Relaxed structures from a DFT study of AlH2(CH2CHCH2) adsorbed on Al/Ni-terminated NiAl(110)

They can include metastable forms and reference structures, such as a clean host or a free molecule. Learned potentials proposed many of the starting structures, and made any amorphous part.

A slab (Al33C3H7Ni32), relaxed in rev-vdW-DF2 with the first 32 atoms held:
75
Lattice="9.9787 0 0 -3.3262 9.408 0 0 0 25" pbc="T T F"
Ni 0 0 6
Al 2.495 0 6
Ni 4.989 0 6
Al 7.484 0 6
Al -0.832 2.352 6
Ni 1.663 2.352 6
Al 4.158 2.352 6
Ni 6.652 2.352 6
Ni -1.663 4.704 6
Al 0.832 4.704 6
Ni 3.326 4.704 6
Al 5.821 4.704 6
Al -2.495 7.056 6
Ni 0 7.056 6
Al 2.495 7.056 6
Ni 4.989 7.056 6
Al 0.832 1.176 8.037
Ni 3.326 1.176 8.037
Al 5.821 1.176 8.037
Ni 8.316 1.176 8.037
Ni 0 3.528 8.037
Al 2.495 3.528 8.037
Ni 4.989 3.528 8.037
Al 7.484 3.528 8.037
Al -0.832 5.88 8.037
Ni 1.663 5.88 8.037
Al 4.158 5.88 8.037
Ni 6.653 5.88 8.037
Ni -1.663 8.232 8.037
Al 0.832 8.232 8.037
Ni 3.326 8.232 8.037
Al 5.821 8.232 8.037
Ni 4.991 0.005 10.021
Al -0.82 2.348 10.026
Ni 1.677 2.345 10.023
Al 4.169 2.358 10.045
Ni 6.66 2.352 10.031
Ni 3.332 4.703 10.029
Ni 8.31 4.706 10.034
Al 2.492 7.047 10.026
Al 7.481 0.004 10.056
Al 0.839 4.698 10.055
Al 5.817 4.694 10.052
Al -2.482 7.065 10.07
Ni -0.019 7.054 10.086
Ni 5.008 7.057 10.069
Al -0.835 9.396 10.077
Ni 6.658 9.374 10.115
Ni 3.276 8.202 11.942
Ni 3.365 1.212 11.957
Ni 8.33 1.229 11.953
Ni 0.011 3.491 11.961
Ni 4.993 3.511 11.986
Ni 1.693 5.882 11.967
Ni 6.698 5.86 11.982
Al 0.854 1.187 12.132
Ni -1.613 8.197 12.123
Al 0.859 8.241 12.133
Al 5.839 1.169 12.163
Al 2.504 3.527 12.157
Al 7.489 3.531 12.163
Al -0.781 5.806 12.171
Al 4.182 5.864 12.157
Al 5.7 8.286 12.219
H -1.551 8.409 13.672
Al 7.197 7.068 13.986
H 5.862 8.182 13.996
H 0.957 5.199 14.993
H -1.337 4.48 15.329
C 0.185 5.922 15.254
H 0.502 6.961 15.382
C -1.091 5.539 15.474
C -2.224 6.434 15.792
H 6.931 5.923 16.306
H -1.92 7.323 16.366

A slab (Al33C3H7Ni32), relaxed in rev-vdW-DF2 with the first 32 atoms held:
75
Lattice="9.9787 0 0 -3.3262 9.408 0 0 0 25" pbc="T T F"
Ni 0 0 6
Al 2.495 0 6
Ni 4.989 0 6
Al 7.484 0 6
Al -0.832 2.352 6
Ni 1.663 2.352 6
Al 4.158 2.352 6
Ni 6.652 2.352 6
Ni -1.663 4.704 6
Al 0.832 4.704 6
Ni 3.326 4.704 6
Al 5.821 4.704 6
Al -2.495 7.056 6
Ni 0 7.056 6
Al 2.495 7.056 6
Ni 4.989 7.056 6
Al 0.832 1.176 8.037
Ni 3.326 1.176 8.037
Al 5.821 1.176 8.037
Ni 8.316 1.176 8.037
Ni 0 3.528 8.037
Al 2.495 3.528 8.037
Ni 4.989 3.528 8.037
Al 7.484 3.528 8.037
Al -0.832 5.88 8.037
Ni 1.663 5.88 8.037
Al 4.158 5.88 8.037
Ni 6.653 5.88 8.037
Ni -1.663 8.232 8.037
Al 0.832 8.232 8.037
Ni 3.326 8.232 8.037
Al 5.821 8.232 8.037
Al 2.473 0.001 10.035
Ni 1.651 2.359 10.028
Al 4.145 2.36 10.046
Ni -1.663 4.717 10.025
Al 0.826 4.708 10.04
Ni 3.315 4.712 10.028
Al 5.813 4.724 10.034
Ni -0.011 7.053 10.026
Al 7.466 0.012 10.111
Ni 9.937 0.017 10.069
Ni 6.659 2.358 10.057
Al 9.131 2.353 10.082
Al 2.49 7.071 10.082
Ni 4.961 7.09 10.068
Al 7.47 7.067 10.053
Ni 1.659 9.397 10.057
Ni 3.279 1.181 11.958
Ni 0.015 3.575 11.967
Ni 4.969 3.57 11.956
Ni 1.623 5.85 11.967
Ni 6.634 5.872 11.975
Ni -1.662 8.252 11.976
Al 0.826 1.191 12.145
Al 5.723 1.243 12.1
Al 7.462 3.583 12.134
Al 4.143 5.879 12.142
Al 0.772 8.236 12.138
Al 5.872 8.197 12.124
Ni 8.276 1.265 12.174
Al 2.485 3.534 12.174
Al -0.852 5.895 12.174
Ni 3.23 8.236 12.178
H 8.102 1.737 13.631
H 2.781 8.19 13.65
Al 4.284 9.322 14.003
H 4.575 2.286 15.424
H 6.37 2.771 15.497
C 5.613 1.984 15.56
C 5.942 0.704 15.83
H 1.804 9.375 15.873
C 7.318 0.16 15.951
H 8.045 0.89 16.335
H 4.045 8.636 16.527

A slab (Al33C3H7Ni32), relaxed in rev-vdW-DF2 with the first 32 atoms held:
75
Lattice="9.9787 0 0 -3.3262 9.408 0 0 0 25" pbc="T T F"
Ni 0 0 6
Al 2.495 0 6
Ni 4.989 0 6
Al 7.484 0 6
Al -0.832 2.352 6
Ni 1.663 2.352 6
Al 4.158 2.352 6
Ni 6.652 2.352 6
Ni -1.663 4.704 6
Al 0.832 4.704 6
Ni 3.326 4.704 6
Al 5.821 4.704 6
Al -2.495 7.056 6
Ni 0 7.056 6
Al 2.495 7.056 6
Ni 4.989 7.056 6
Al 0.832 1.176 8.037
Ni 3.326 1.176 8.037
Al 5.821 1.176 8.037
Ni 8.316 1.176 8.037
Ni 0 3.528 8.037
Al 2.495 3.528 8.037
Ni 4.989 3.528 8.037
Al 7.484 3.528 8.037
Al -0.832 5.88 8.037
Ni 1.663 5.88 8.037
Al 4.158 5.88 8.037
Ni 6.653 5.88 8.037
Ni -1.663 8.232 8.037
Al 0.832 8.232 8.037
Ni 3.326 8.232 8.037
Al 5.821 8.232 8.037
Ni 9.974 0.002 10.037
Ni 1.665 2.346 10.03
Ni -1.661 4.698 10.028
Al 0.829 4.691 10.043
Ni 3.322 4.703 10.022
Al 5.828 4.711 10.026
Ni 0.01 7.044 10.022
Al -0.825 9.399 10.025
Ni 5.022 0.007 10.113
Ni 6.658 2.335 10.072
Al -0.824 2.356 10.055
Al 4.153 2.356 10.056
Al -2.489 7.051 10.056
Al 2.503 7.062 10.074
Ni 4.983 7.077 10.089
Al 4.154 9.395 10.071
Ni 5.001 3.588 11.942
Ni 3.279 1.145 11.951
Ni 8.351 1.135 11.991
Ni 0.018 3.532 11.985
Ni 1.641 5.832 11.956
Ni 6.659 5.851 11.969
Ni -1.626 8.236 11.96
Al 4.159 5.854 12.136
Al 0.825 8.208 12.128
Ni 3.364 8.197 12.114
Al 0.83 1.175 12.16
Al 5.727 1.274 12.217
Al 2.508 3.514 12.163
Al 7.508 3.511 12.158
Al -0.828 5.872 12.155
Al 5.905 8.209 12.182
H 3.123 8.085 13.652
Al 7.367 0.254 13.986
H 5.878 1.158 13.991
H 7.089 6.771 15.027
H -2.547 8.598 15.078
C 6.713 7.781 15.19
C 5.444 7.999 15.598
H 4.787 7.128 15.708
C 4.81 9.318 15.796
H 8.856 0.707 16.031
H 4.007 9.303 16.547

A slab (Al33C3H7Ni32), relaxed in rev-vdW-DF2 with the first 32 atoms held:
75
Lattice="9.9787 0 0 -3.3262 9.408 0 0 0 25" pbc="T T F"
Ni 0 0 6
Al 2.495 0 6
Ni 4.989 0 6
Al 7.484 0 6
Al -0.832 2.352 6
Ni 1.663 2.352 6
Al 4.158 2.352 6
Ni 6.652 2.352 6
Ni -1.663 4.704 6
Al 0.832 4.704 6
Ni 3.326 4.704 6
Al 5.821 4.704 6
Al -2.495 7.056 6
Ni 0 7.056 6
Al 2.495 7.056 6
Ni 4.989 7.056 6
Al 0.832 1.176 8.037
Ni 3.326 1.176 8.037
Al 5.821 1.176 8.037
Ni 8.316 1.176 8.037
Ni 0 3.528 8.037
Al 2.495 3.528 8.037
Ni 4.989 3.528 8.037
Al 7.484 3.528 8.037
Al -0.832 5.88 8.037
Ni 1.663 5.88 8.037
Al 4.158 5.88 8.037
Ni 6.653 5.88 8.037
Ni -1.663 8.232 8.037
Al 0.832 8.232 8.037
Ni 3.326 8.232 8.037
Al 5.821 8.232 8.037
Al 4.136 2.354 10.034
Ni 3.315 4.713 10.027
Al 5.809 4.714 10.046
Ni -0.001 7.067 10.025
Al 2.489 7.061 10.04
Ni 4.978 7.066 10.028
Al 7.476 7.076 10.035
Ni 1.65 9.404 10.025
Al 2.479 0.01 10.054
Al 7.477 0.017 10.083
Ni 9.948 0.034 10.068
Ni 6.648 2.345 10.058
Ni 1.62 2.368 10.07
Al 9.128 2.365 10.111
Ni -1.655 4.712 10.057
Al 0.816 4.705 10.081
Ni 3.325 1.196 11.976
Ni 4.942 3.534 11.955
Ni 1.677 5.929 11.966
Ni 6.632 5.926 11.958
Ni -1.683 8.224 11.976
Ni 3.286 8.203 11.967
Al 0.879 1.139 12.126
Al 5.76 1.179 12.134
Al 2.491 3.543 12.141
Al 7.388 3.6 12.101
Al -0.856 5.935 12.137
Al 5.803 8.234 12.145
Ni 8.216 1.188 12.178
Ni -0.034 3.617 12.173
Al 4.148 5.888 12.173
Al 0.81 8.247 12.174
H 7.71 1.2 13.634
H -0.124 4.057 13.645
Al -0.712 2.269 14.003
H 6.07 4.442 15.383
H 6.157 2.586 15.47
C 6.674 3.548 15.53
C 7.991 3.63 15.811
C 8.931 2.488 15.948
H -1.537 4.629 15.85
H 8.457 1.576 16.336
H -0.15 2.73 16.528
